Relaxed structures: CaCu8As4

One point defect at a time was put into CaCu8As4: Cu vacancy (11-fold site); As-on-Cu antisite (9-fold site); Cu interstitial. The perfect cell has 26 atoms. Its lattice was held, and the atoms relaxed.

A neutral Cu vacancy (11-fold site) in CaCu8As4 (I4/m), 26-atom cell, relaxed in r2SCAN:
25
Lattice="5.1346 5.1346 -1.9158 -5.1346 5.1346 -1.9158 0 0 7.6632" pbc="T T T"
Cu -1.253 5.4 -1.914
Cu 1.819 7.286 -1.895
As -0.692 7.755 -1.905
Cu 2.122 3.298 0
Cu -0.265 3.82 -0.026
As -2.576 4.497 0.034
As 2.639 5.84 0
Cu 0.253 6.411 0.018
Cu -2.146 6.951 0.028
Ca 0.037 10.209 0.026
As 0.625 2.521 1.912
Cu -1.859 3.163 1.916
Cu 1.322 4.864 1.911
Cu 1.799 7.284 1.897
As -0.688 7.712 1.907
Cu 2.119 3.274 3.832
As -2.564 4.495 3.796
As 2.618 5.817 3.831
Cu 0.258 6.415 3.814
Cu -2.117 6.958 3.803
Ca 0.096 10.12 3.801
Cu -0.258 3.82 3.858
Cu -1.97 3.065 5.746
As 0.659 2.477 5.751
Cu 1.311 4.868 5.752

A neutral Cu vacancy (11-fold site) in CaCu8As4 (I4/m), 26-atom cell, relaxed in PBEsol (doubtful: it relaxed to a cell whose proportions differ from the given one's by over 8%):
25
Lattice="5.0843 5.0843 -1.9003 -5.0843 5.0843 -1.9003 0 0 7.6014" pbc="T T T"
Cu -1.239 5.375 -1.9
Cu 1.849 7.189 -1.873
As -0.65 7.72 -1.886
Cu 2.082 3.24 0.006
Cu -0.294 3.779 -0.027
As -2.59 4.488 0.035
As 2.657 5.758 0.007
Cu 0.278 6.335 0.01
Cu -2.104 6.914 0.018
Ca 0.022 10.096 0.026
As 0.588 2.453 1.898
Cu -1.865 3.159 1.903
Cu 1.282 4.796 1.898
Cu 1.809 7.202 1.873
As -0.662 7.641 1.889
Cu 2.081 3.22 3.796
Cu -0.282 3.786 3.826
As -2.575 4.495 3.763
As 2.637 5.735 3.794
Cu 0.289 6.353 3.792
Cu -2.073 6.938 3.786
Ca 0.083 10.03 3.77
As 0.621 2.416 5.704
Cu -1.975 3.056 5.695
Cu 1.308 4.789 5.704

A neutral As-on-Cu antisite (9-fold site) in CaCu8As4 (I4/m), 26-atom cell, relaxed in r2SCAN:
26
Lattice="5.1346 5.1346 -1.9158 -5.1346 5.1346 -1.9158 0 0 7.6632" pbc="T T T"
Ca -4.955 5.106 -1.901
Cu -1.318 5.464 -1.891
Cu 1.875 7.173 -1.907
As -0.623 7.844 -1.893
As 2.699 5.642 -0.089
Cu 2.056 3.167 0.024
Cu -0.316 3.85 0.01
As -2.671 4.462 0.017
Cu 0.29 6.387 -0.024
Cu -2.116 6.988 0.01
As 0.601 2.453 1.912
Cu -1.885 3.029 1.902
Cu 1.339 4.815 1.913
Cu -1.222 5.475 1.89
As 1.94 7.282 1.922
As -0.732 7.903 1.876
Ca 0.02 0.043 3.806
Cu 1.971 3.182 3.809
Cu -0.374 3.856 3.827
As -2.606 4.772 3.802
Cu -2.037 7.188 3.819
As 2.697 5.645 3.925
Cu 0.298 6.396 3.864
As 0.61 2.441 5.749
Cu -1.893 3.027 5.772
Cu 1.22 4.776 5.753

A neutral As-on-Cu antisite (9-fold site) in CaCu8As4 (I4/m), 26-atom cell, relaxed in PBEsol (doubtful: it relaxed to a cell whose proportions differ from the given one's by over 8%):
26
Lattice="5.0843 5.0843 -1.9003 -5.0843 5.0843 -1.9003 0 0 7.6014" pbc="T T T"
Cu -1.309 5.44 -1.886
Cu 1.892 7.083 -1.887
As -0.588 7.802 -1.87
As 2.717 5.537 -0.102
Cu 2.01 3.098 0.022
Cu -0.342 3.816 0.009
As -2.683 4.447 0.027
Cu 0.32 6.321 -0.024
Cu -2.079 6.938 0.011
As 0.559 2.399 1.893
Cu -1.898 3.026 1.891
Cu 1.341 4.748 1.899
Cu -1.196 5.449 1.883
As 1.932 7.194 1.904
As -0.709 7.868 1.851
Ca 0.006 0.057 3.773
Cu 1.929 3.114 3.779
Cu -0.394 3.826 3.8
As -2.618 4.761 3.758
Cu 0.334 6.341 3.834
Cu -1.988 7.15 3.787
As 2.716 5.546 3.907
As 0.567 2.375 5.706
Cu -1.917 3.03 5.724
Cu 1.209 4.698 5.706
Ca -4.895 5.045 5.713

A neutral Cu interstitial in CaCu8As4 (I4/m), 26-atom cell, relaxed in r2SCAN:
27
Lattice="5.1346 5.1346 -1.9158 -5.1346 5.1346 -1.9158 0 0 7.6632" pbc="T T T"
Ca -5.118 5.138 -1.907
Cu -1.267 5.451 -1.92
Cu 2.014 7.165 -1.915
As -0.624 7.81 -1.87
Cu 2.13 3.22 0.01
Cu -0.329 3.765 -0.005
As -2.685 4.468 0.047
As 2.629 5.702 -0.016
Cu 0.241 6.205 0.026
Cu -2.097 6.934 0.031
Cu 1.069 8.472 -0.02
As 0.715 2.495 1.907
Cu -1.259 5.401 1.939
Cu 1.922 7.176 1.94
As -0.614 7.824 1.892
Cu -1.67 2.895 1.97
Cu 1.296 4.82 1.951
Cu 2.122 3.252 3.844
As -2.696 4.496 3.798
Cu 0.286 6.49 3.847
Cu -2.13 6.958 3.82
Ca -0.329 0.585 3.853
Cu -0.289 3.907 3.864
As 2.625 5.769 3.869
Cu -1.903 3.066 5.728
Cu 1.253 4.828 5.74
As 0.666 2.499 5.783

A neutral Cu interstitial in CaCu8As4 (I4/m), 26-atom cell, relaxed in PBEsol (doubtful: it relaxed to a cell whose proportions differ from the given one's by over 8%):
27
Lattice="5.0843 5.0843 -1.9003 -5.0843 5.0843 -1.9003 0 0 7.6014" pbc="T T T"
Cu -1.262 5.43 -1.901
Cu 2.029 7.084 -1.89
As -0.588 7.782 -1.868
Ca 0.011 0.038 0.006
Cu 2.086 3.157 0.007
Cu -0.364 3.706 -0.011
As 2.638 5.609 -0.02
Cu 0.266 6.11 0.027
Cu -2.029 6.923 0.033
Cu 1.04 8.381 -0.019
As -2.698 4.463 0.056
As 0.701 2.426 1.888
Cu 1.287 4.738 1.94
Cu -1.244 5.371 1.923
Cu 1.923 7.078 1.915
As -0.58 7.794 1.889
Cu -1.661 2.875 1.967
Ca -0.322 0.567 3.818
Cu 2.079 3.191 3.814
Cu -0.312 3.871 3.842
As -2.713 4.479 3.754
As 2.633 5.685 3.842
Cu 0.314 6.425 3.819
Cu -2.088 6.918 3.787
As 0.631 2.442 5.736
Cu -1.935 3.065 5.675
Cu 1.242 4.758 5.691
